Relaxed structures from a DFT study of CCO adsorbed on Mo(321)

They can include metastable forms and reference structures, such as a clean host or a free molecule. Learned potentials proposed many of the starting structures, and made any amorphous part.

A slab (C2Mo66O), relaxed in rev-vdW-DF2 with the first 30 atoms held:
69
Lattice="9.9571 0 0 -1.9914 11.1768 0 0 0 22.5" pbc="T T F"
Mo 0 0 6
Mo 7.966 1.863 6
Mo 5.974 3.726 6
Mo 3.983 5.588 6
Mo 1.991 7.451 6
Mo 0 9.314 6
Mo 2.987 0.532 6.841
Mo 0.996 2.395 6.841
Mo 8.961 4.258 6.841
Mo 6.97 6.121 6.841
Mo 4.978 7.983 6.841
Mo 2.987 9.846 6.841
Mo 5.974 1.065 7.683
Mo 3.983 2.927 7.683
Mo 1.991 4.79 7.683
Mo 0 6.653 7.683
Mo 7.966 8.516 7.683
Mo 5.974 10.379 7.683
Mo 8.961 1.597 8.525
Mo 6.97 3.46 8.525
Mo 4.978 5.322 8.525
Mo 2.987 7.185 8.525
Mo 0.996 9.048 8.525
Mo -0.996 10.911 8.525
Mo 3.983 0.266 9.366
Mo 1.991 2.129 9.366
Mo 0 3.992 9.366
Mo 7.966 5.854 9.366
Mo 5.974 7.717 9.366
Mo 3.983 9.58 9.366
Mo 6.985 0.801 10.225
Mo 5.002 2.66 10.213
Mo 3.004 4.52 10.213
Mo 1.015 6.382 10.217
Mo -0.986 8.25 10.214
Mo 6.974 10.105 10.181
Mo 0.039 1.292 11.086
Mo 8.014 3.167 11.068
Mo 6.016 5.028 11.075
Mo 4.023 6.896 11.072
Mo 2.036 8.768 11.064
Mo 0.045 10.624 11.066
Mo 3.023 1.834 11.919
Mo 1.032 3.707 11.914
Mo -0.962 5.565 11.913
Mo 6.989 7.429 11.914
Mo 5.003 9.312 11.866
Mo 3.045 11.162 11.884
Mo 7.974 9.83 12.735
Mo 7.988 0.506 12.758
Mo 5.986 2.406 12.783
Mo 4.003 4.243 12.762
Mo 2.025 6.111 12.776
Mo 0.072 7.915 12.756
Mo 8.941 2.933 13.493
Mo 6.929 4.763 13.485
Mo 4.974 6.691 13.484
Mo 2.994 8.542 13.484
Mo 0.969 10.378 13.535
Mo 0.967 1.125 13.595
Mo 3.97 1.598 14.215
Mo 1.997 3.468 14.228
Mo -0.041 5.328 14.241
Mo 3.976 10.858 14.217
Mo 8.028 7.206 14.252
Mo 5.866 9.07 14.34
C -0.876 10.391 14.551
C -1.58 9.224 14.856
O 7.393 8.902 15.747

A slab (C2Mo66O), relaxed in rev-vdW-DF2 with the first 30 atoms held:
69
Lattice="9.9571 0 0 -1.9914 11.1768 0 0 0 22.5" pbc="T T F"
Mo 0 0 6
Mo 7.966 1.863 6
Mo 5.974 3.726 6
Mo 3.983 5.588 6
Mo 1.991 7.451 6
Mo 0 9.314 6
Mo 2.987 0.532 6.841
Mo 0.996 2.395 6.841
Mo 8.961 4.258 6.841
Mo 6.97 6.121 6.841
Mo 4.978 7.983 6.841
Mo 2.987 9.846 6.841
Mo 5.974 1.065 7.683
Mo 3.983 2.927 7.683
Mo 1.991 4.79 7.683
Mo 0 6.653 7.683
Mo 7.966 8.516 7.683
Mo 5.974 10.379 7.683
Mo 8.961 1.597 8.525
Mo 6.97 3.46 8.525
Mo 4.978 5.322 8.525
Mo 2.987 7.185 8.525
Mo 0.996 9.048 8.525
Mo -0.996 10.911 8.525
Mo 3.983 0.266 9.366
Mo 1.991 2.129 9.366
Mo 0 3.992 9.366
Mo 7.966 5.854 9.366
Mo 5.974 7.717 9.366
Mo 3.983 9.58 9.366
Mo 6.979 0.799 10.215
Mo 4.982 2.654 10.181
Mo 3.003 4.527 10.225
Mo 1.02 6.386 10.213
Mo -0.979 8.246 10.213
Mo 6.989 10.108 10.217
Mo 0.044 1.317 11.064
Mo 8.011 3.174 11.066
Mo 6.013 5.018 11.086
Mo 4.031 6.892 11.068
Mo 2.033 8.754 11.075
Mo 0.04 10.622 11.072
Mo 3.012 1.861 11.866
Mo 1.054 3.711 11.884
Mo -0.959 5.56 11.919
Mo 7.007 7.433 11.914
Mo 5.013 9.291 11.913
Mo 3.007 11.155 11.915
Mo 5.984 2.38 12.735
Mo 8.037 0.464 12.757
Mo 4.006 4.233 12.758
Mo 2.004 6.132 12.783
Mo 0.02 7.97 12.762
Mo 8 9.838 12.775
Mo 1.003 1.092 13.485
Mo 8.935 2.929 13.535
Mo 4.958 6.659 13.493
Mo 2.946 8.489 13.485
Mo 0.991 10.417 13.484
Mo 6.94 4.852 13.596
Mo 1.985 3.408 14.217
Mo -0.012 5.325 14.214
Mo 7.971 7.195 14.228
Mo 5.932 9.055 14.241
Mo 3.875 1.619 14.34
Mo 4.044 10.933 14.251
C 7.09 2.943 14.551
C 6.389 1.774 14.855
O 5.403 1.451 15.746

A slab (C2Mo66O), relaxed in rev-vdW-DF2 with the first 30 atoms held:
69
Lattice="9.9571 0 0 -1.9914 11.1768 0 0 0 22.5" pbc="T T F"
Mo 0 0 6
Mo 7.966 1.863 6
Mo 5.974 3.726 6
Mo 3.983 5.588 6
Mo 1.991 7.451 6
Mo 0 9.314 6
Mo 2.987 0.532 6.841
Mo 0.996 2.395 6.841
Mo 8.961 4.258 6.841
Mo 6.97 6.121 6.841
Mo 4.978 7.983 6.841
Mo 2.987 9.846 6.841
Mo 5.974 1.065 7.683
Mo 3.983 2.927 7.683
Mo 1.991 4.79 7.683
Mo 0 6.653 7.683
Mo 7.966 8.516 7.683
Mo 5.974 10.379 7.683
Mo 8.961 1.597 8.525
Mo 6.97 3.46 8.525
Mo 4.978 5.322 8.525
Mo 2.987 7.185 8.525
Mo 0.996 9.048 8.525
Mo -0.996 10.911 8.525
Mo 3.983 0.266 9.366
Mo 1.991 2.129 9.366
Mo 0 3.992 9.366
Mo 7.966 5.854 9.366
Mo 5.974 7.717 9.366
Mo 3.983 9.58 9.366
Mo 6.994 0.798 10.213
Mo 4.996 2.657 10.213
Mo 3.007 4.52 10.217
Mo 1.005 6.388 10.215
Mo -0.992 8.242 10.181
Mo 6.985 10.115 10.225
Mo 0.049 1.304 11.068
Mo 8.008 3.166 11.075
Mo 6.015 5.033 11.072
Mo 4.027 6.905 11.064
Mo 2.037 8.762 11.066
Mo 0.039 10.607 11.086
Mo 3.024 1.845 11.914
Mo 1.03 3.702 11.913
Mo -0.976 5.566 11.914
Mo 6.995 7.45 11.866
Mo 5.037 9.299 11.884
Mo 3.023 11.148 11.919
Mo 0.009 7.968 12.735
Mo 7.978 0.544 12.783
Mo 5.994 2.381 12.762
Mo 4.017 4.249 12.776
Mo 2.063 6.052 12.757
Mo 7.989 9.821 12.758
Mo 0.976 1.071 13.493
Mo 8.92 2.9 13.485
Mo 6.966 4.829 13.485
Mo 4.986 6.68 13.485
Mo 2.961 8.516 13.535
Mo 0.967 10.44 13.595
Mo 3.989 1.606 14.228
Mo 1.95 3.466 14.241
Mo 5.969 8.996 14.217
Mo 3.971 10.913 14.215
Mo 0.062 5.344 14.251
Mo 7.858 7.209 14.34
C 1.116 8.529 14.55
C 0.414 7.361 14.854
O -0.571 7.039 15.746

A slab (C2Mo66O), relaxed in rev-vdW-DF2 with the first 30 atoms held:
69
Lattice="9.9571 0 0 -1.9914 11.1768 0 0 0 22.5" pbc="T T F"
Mo 0 0 6
Mo 7.966 1.863 6
Mo 5.974 3.726 6
Mo 3.983 5.588 6
Mo 1.991 7.451 6
Mo 0 9.314 6
Mo 2.987 0.532 6.841
Mo 0.996 2.395 6.841
Mo 8.961 4.258 6.841
Mo 6.97 6.121 6.841
Mo 4.978 7.983 6.841
Mo 2.987 9.846 6.841
Mo 5.974 1.065 7.683
Mo 3.983 2.927 7.683
Mo 1.991 4.79 7.683
Mo 0 6.653 7.683
Mo 7.966 8.516 7.683
Mo 5.974 10.379 7.683
Mo 8.961 1.597 8.525
Mo 6.97 3.46 8.525
Mo 4.978 5.322 8.525
Mo 2.987 7.185 8.525
Mo 0.996 9.048 8.525
Mo -0.996 10.911 8.525
Mo 3.983 0.266 9.366
Mo 1.991 2.129 9.366
Mo 0 3.992 9.366
Mo 7.966 5.854 9.366
Mo 5.974 7.717 9.366
Mo 3.983 9.58 9.366
Mo 6.992 0.796 10.212
Mo 5.004 2.656 10.21
Mo 2.995 4.517 10.21
Mo 1.006 6.376 10.186
Mo -0.981 8.249 10.224
Mo 6.994 10.112 10.216
Mo 0.045 1.307 11.074
Mo 8.011 3.178 11.082
Mo 6.013 5.044 11.084
Mo 4.029 6.894 11.076
Mo 2.029 8.746 11.064
Mo 0.041 10.618 11.065
Mo 3.024 1.825 11.886
Mo 1.003 3.701 11.921
Mo -0.971 5.6 11.889
Mo 7.024 7.437 11.89
Mo 5.019 9.278 11.917
Mo 3.037 11.159 11.904
Mo 4.016 4.178 12.749
Mo 2.008 6.106 12.712
Mo 0.026 7.975 12.741
Mo 7.999 0.528 12.762
Mo 6.005 2.385 12.77
Mo 7.982 9.837 12.777
Mo 0.985 1.074 13.493
Mo 8.938 2.955 13.477
Mo 6.947 4.817 13.5
Mo 2.969 8.567 13.539
Mo 0.985 10.389 13.481
Mo 4.899 6.638 13.594
Mo 3.967 1.57 14.228
Mo 2.053 3.402 14.248
Mo 7.96 7.154 14.232
Mo 5.953 9.035 14.212
Mo 4.004 10.931 14.224
Mo -0.023 5.472 14.349
C 3.024 6.71 14.594
C 1.912 5.965 14.989
O 1.79 4.807 15.726
